Relaxed crystal structures

PtZrO4 (P-421m), relaxed in r2SCAN:
{"group": "P-42_1m", "cell": {"a": 4.759, "c": 6.313}, "sites": [["Pt", "2c", 0, 0.5, 0.114], ["Zr", "2c", 0, 0.5, 0.6302], ["O", "4e", 0.1882, 0.6882, 0.3623], ["O", "4e", 0.2034, 0.7034, 0.8732]]}

CaCoZr2O6 (R-3), relaxed in r2SCAN:
{"group": "R-3", "cell": {"a": 5.476, "c": 29.101}, "sites": [["Ca", "6c", 0, 0, 0.1816], ["Co", "6c", 0, 0, 0.3206], ["Zr", "6c", 0, 0, 0.0689], ["Zr", "6c", 0, 0, 0.4227], ["O", "18f", 0.6916, 0.9636, 0.1197], ["O", "18f", 0.3067, 0.0044, 0.3735]]}

Ca9Cd2CoZr12O36 (P1), relaxed in r2SCAN:
{"group": "P1", "cell": {"a": 9.625, "b": 9.625, "c": 10.536, "alpha": 81.25, "beta": 107.74, "gamma": 120.01}, "sites": [["Ca", "1a", 0.3473, 0.3333, 0.042], ["Ca", "1a", 0.6758, 0.0065, 0.0421], ["Ca", "1a", 0.0209, 0.6791, 0.042], ["Ca", "1a", 0.4886, 0.3399, 0.46], ["Ca", "1a", 0.8195, 0.005, 0.4601], ["Ca", "1a", 0.1539, 0.6738, 0.46], ["Ca", "1a", 0.184, 0.007, 0.5482], ["Ca", "1a", 0.5157, 0.6729, 0.5473], ["Ca", "1a", 0.8491, 0.3389, 0.5452], ["Cd", "1a", 0.6536, 0.6729, 0.9592], ["Cd", "1a", 0.9871, 0.3398, 0.9593], ["Co", "1a", 0.3207, 0.0065, 0.959], ["Zr", "1a", 0.075, 0.0057, 0.2248], ["Zr", "1a", 0.4095, 0.673, 0.2246], ["Zr", "1a", 0.7416, 0.3402, 0.2231], ["Zr", "1a", 0.4244, 0.0063, 0.2717], ["Zr", "1a", 0.7601, 0.673, 0.278], ["Zr", "1a", 0.0929, 0.3394, 0.2772], ["Zr", "1a", 0.578, 0.0091, 0.7245], ["Zr", "1a", 0.9091, 0.6705, 0.7243], ["Zr", "1a", 0.2394, 0.3394, 0.7244], ["Zr", "1a", 0.5914, 0.3369, 0.7841], ["Zr", "1a", 0.9316, 0.005, 0.7842], ["Zr", "1a", 0.2632, 0.6771, 0.7841], ["O", "1a", 0.2403, 0.9269, 0.3662], ["O", "1a", 0.2047, 0.2028, 0.3679], ["O", "1a", 0.9287, 0.8898, 0.3696], ["O", "1a", 0.574, 0.5947, 0.3698], ["O", "1a", 0.535, 0.8697, 0.3664], ["O", "1a", 0.2604, 0.5577, 0.368], ["O", "1a", 0.9034, 0.2572, 0.3662], ["O", "1a", 0.8695, 0.5348, 0.3681], ["O", "1a", 0.592, 0.2229, 0.3648], ["O", "1a", 0.2555, 0.0778, 0.1274], ["O", "1a", 0.3047, 0.8137, 0.1276], ["O", "1a", 0.5681, 0.1266, 0.1265], ["O", "1a", 0.5983, 0.7556, 0.1366], ["O", "1a", 0.6299, 0.4761, 0.1358], ["O", "1a", 0.9098, 0.7876, 0.1364], ["O", "1a", 0.932, 0.4238, 0.136], ["O", "1a", 0.9624, 0.1413, 0.1365], ["O", "1a", 0.2446, 0.4539, 0.1367], ["O", "1a", 0.765, 0.0855, 0.6378], ["O", "1a", 0.8013, 0.8105, 0.641], ["O", "1a", 0.0725, 0.1223, 0.6362], ["O", "1a", 0.4313, 0.4189, 0.6407], ["O", "1a", 0.4693, 0.1467, 0.6363], ["O", "1a", 0.7415, 0.4542, 0.638], ["O", "1a", 0.0972, 0.7507, 0.6365], ["O", "1a", 0.1336, 0.4785, 0.6376], ["O", "1a", 0.4096, 0.7894, 0.6408], ["O", "1a", 0.7361, 0.921, 0.8686], ["O", "1a", 0.7102, 0.2049, 0.8677], ["O", "1a", 0.4168, 0.9025, 0.8685], ["O", "1a", 0.3939, 0.2367, 0.8682], ["O", "1a", 0.3754, 0.5375, 0.8685], ["O", "1a", 0.0912, 0.2281, 0.8675], ["O", "1a", 0.0682, 0.5861, 0.8676], ["O", "1a", 0.0601, 0.88, 0.8683], ["O", "1a", 0.7591, 0.5605, 0.8685]]}

Ca2MnZr3O9 (P-3), relaxed in r2SCAN:
{"group": "P-3", "cell": {"a": 5.534, "c": 14.899}, "sites": [["Mn", "2d", "1/3", "2/3", 0.0276], ["Ca", "2d", "1/3", "2/3", 0.2997], ["Ca", "2c", 0, 0, 0.3576], ["Zr", "2c", 0, 0, 0.1395], ["Zr", "2d", "1/3", "2/3", 0.8218], ["Zr", "2d", "1/3", "2/3", 0.5179], ["O", "6g", 0.3576, 0.3208, 0.0826], ["O", "6g", 0.3098, 0.0365, 0.2375], ["O", "6g", 0.0213, 0.631, 0.4208]]}

Ca6ZnMnZr8O24 (R3), relaxed in r2SCAN:
{"group": "R3", "cell": {"a": 5.538, "c": 59.723}, "sites": [["Mn", "3a", 0, 0, 0.3403], ["Zn", "3a", 0, 0, 0.6593], ["Ca", "3a", 0, 0, 0.4074], ["Ca", "3a", 0, 0, 0.0885], ["Ca", "3a", 0, 0, 0.1597], ["Ca", "3a", 0, 0, 0.5928], ["Ca", "3a", 0, 0, 0.9114], ["Ca", "3a", 0, 0, 0.8403], ["Zr", "3a", 0, 0, 0.0343], ["Zr", "3a", 0, 0, 0.7102], ["Zr", "3a", 0, 0, 0.7861], ["Zr", "3a", 0, 0, 0.4618], ["Zr", "3a", 0, 0, 0.9659], ["Zr", "3a", 0, 0, 0.2893], ["Zr", "3a", 0, 0, 0.214], ["Zr", "3a", 0, 0, 0.5383], ["O", "9b", 0.3573, 0.32, 0.02], ["O", "9b", 0.3101, 0.0367, 0.0586], ["O", "9b", 0.3548, 0.2975, 0.7709], ["O", "9b", 0.312, 0.0345, 0.8104], ["O", "9b", 0.6423, 0.6688, 0.9795], ["O", "9b", 0.6909, 0.9618, 0.9414], ["O", "9b", 0.6453, 0.7034, 0.2293], ["O", "9b", 0.688, 0.9658, 0.1898]]}

Ca12CoMn3Zr16O48 (P1), relaxed in r2SCAN:
{"group": "P1", "cell": {"a": 11.083, "b": 5.541, "c": 20.188, "alpha": 82.11, "beta": 97.9, "gamma": 120}, "sites": [["Co", "1a", 0.3298, 0.3389, 0.9798], ["Mn", "1a", 0.8301, 0.3412, 0.9792], ["Mn", "1a", 0.1726, 0.6616, 0.0199], ["Mn", "1a", 0.6674, 0.6582, 0.0204], ["Ca", "1a", 0.2036, 0.593, 0.2227], ["Ca", "1a", 0.7039, 0.592, 0.2226], ["Ca", "1a", 0.0446, 0.9118, 0.2661], ["Ca", "1a", 0.544, 0.9109, 0.2659], ["Ca", "1a", 0.0799, 0.8402, 0.4793], ["Ca", "1a", 0.5799, 0.8403, 0.4792], ["Ca", "1a", 0.7961, 0.4074, 0.7777], ["Ca", "1a", 0.2967, 0.4075, 0.778], ["Ca", "1a", 0.9556, 0.0888, 0.7339], ["Ca", "1a", 0.4559, 0.0886, 0.7342], ["Ca", "1a", 0.9202, 0.1597, 0.521], ["Ca", "1a", 0.4202, 0.1597, 0.5211], ["Zr", "1a", 0.0171, 0.9642, 0.1031], ["Zr", "1a", 0.5172, 0.9672, 0.103], ["Zr", "1a", 0.3549, 0.2905, 0.1315], ["Zr", "1a", 0.8556, 0.2883, 0.1324], ["Zr", "1a", 0.3931, 0.2139, 0.3586], ["Zr", "1a", 0.893, 0.2137, 0.3586], ["Zr", "1a", 0.2309, 0.5382, 0.3857], ["Zr", "1a", 0.7309, 0.5381, 0.3856], ["Zr", "1a", 0.9843, 0.036, 0.8969], ["Zr", "1a", 0.4816, 0.0326, 0.8974], ["Zr", "1a", 0.6446, 0.7117, 0.8677], ["Zr", "1a", 0.1448, 0.71, 0.8674], ["Zr", "1a", 0.6069, 0.7861, 0.6416], ["Zr", "1a", 0.1071, 0.7862, 0.6416], ["Zr", "1a", 0.7692, 0.4619, 0.6146], ["Zr", "1a", 0.2692, 0.4618, 0.6148], ["O", "1a", 0.1889, 0.2975, 0.0597], ["O", "1a", 0.6893, 0.3014, 0.0611], ["O", "1a", 0.3513, 0.0224, 0.0594], ["O", "1a", 0.8492, 0.0149, 0.0613], ["O", "1a", 0.489, 0.6224, 0.0597], ["O", "1a", 0.9924, 0.6211, 0.0611], ["O", "1a", 0.1845, 0.9787, 0.1761], ["O", "1a", 0.6837, 0.9767, 0.1762], ["O", "1a", 0.0116, 0.214, 0.1764], ["O", "1a", 0.5107, 0.2151, 0.1759], ["O", "1a", 0.3921, 0.6326, 0.1758], ["O", "1a", 0.8933, 0.6309, 0.1766], ["O", "1a", 0.0628, 0.5263, 0.313], ["O", "1a", 0.5628, 0.5263, 0.3129], ["O", "1a", 0.2371, 0.287, 0.313], ["O", "1a", 0.7366, 0.286, 0.313], ["O", "1a", 0.3567, 0.8744, 0.313], ["O", "1a", 0.8568, 0.8742, 0.3129], ["O", "1a", 0.0612, 0.224, 0.4311], ["O", "1a", 0.5612, 0.2243, 0.4311], ["O", "1a", 0.388, 0.4672, 0.4312], ["O", "1a", 0.8879, 0.4671, 0.4311], ["O", "1a", 0.2664, 0.8778, 0.4311], ["O", "1a", 0.7665, 0.8776, 0.4311], ["O", "1a", 0.8115, 0.7009, 0.9389], ["O", "1a", 0.3105, 0.6889, 0.9386], ["O", "1a", 0.6502, 0.9844, 0.939], ["O", "1a", 0.1551, 0.9914, 0.9386], ["O", "1a", 0.5039, 0.377, 0.939], ["O", "1a", 0.0082, 0.3798, 0.9385], ["O", "1a", 0.816, 0.0224, 0.8237], ["O", "1a", 0.316, 0.0205, 0.8237], ["O", "1a", 0.9892, 0.786, 0.8239], ["O", "1a", 0.4896, 0.7876, 0.8234], ["O", "1a", 0.607, 0.3681, 0.8243], ["O", "1a", 0.1065, 0.3682, 0.8231], ["O", "1a", 0.9372, 0.4741, 0.6872], ["O", "1a", 0.4373, 0.4739, 0.6873], ["O", "1a", 0.763, 0.713, 0.6872], ["O", "1a", 0.2632, 0.7134, 0.6872], ["O", "1a", 0.6435, 0.1258, 0.6871], ["O", "1a", 0.1435, 0.1256, 0.6873], ["O", "1a", 0.9389, 0.776, 0.569], ["O", "1a", 0.4388, 0.7757, 0.5691], ["O", "1a", 0.6121, 0.5329, 0.569], ["O", "1a", 0.1121, 0.5327, 0.5691], ["O", "1a", 0.7337, 0.1224, 0.569], ["O", "1a", 0.2336, 0.1223, 0.5691]]}
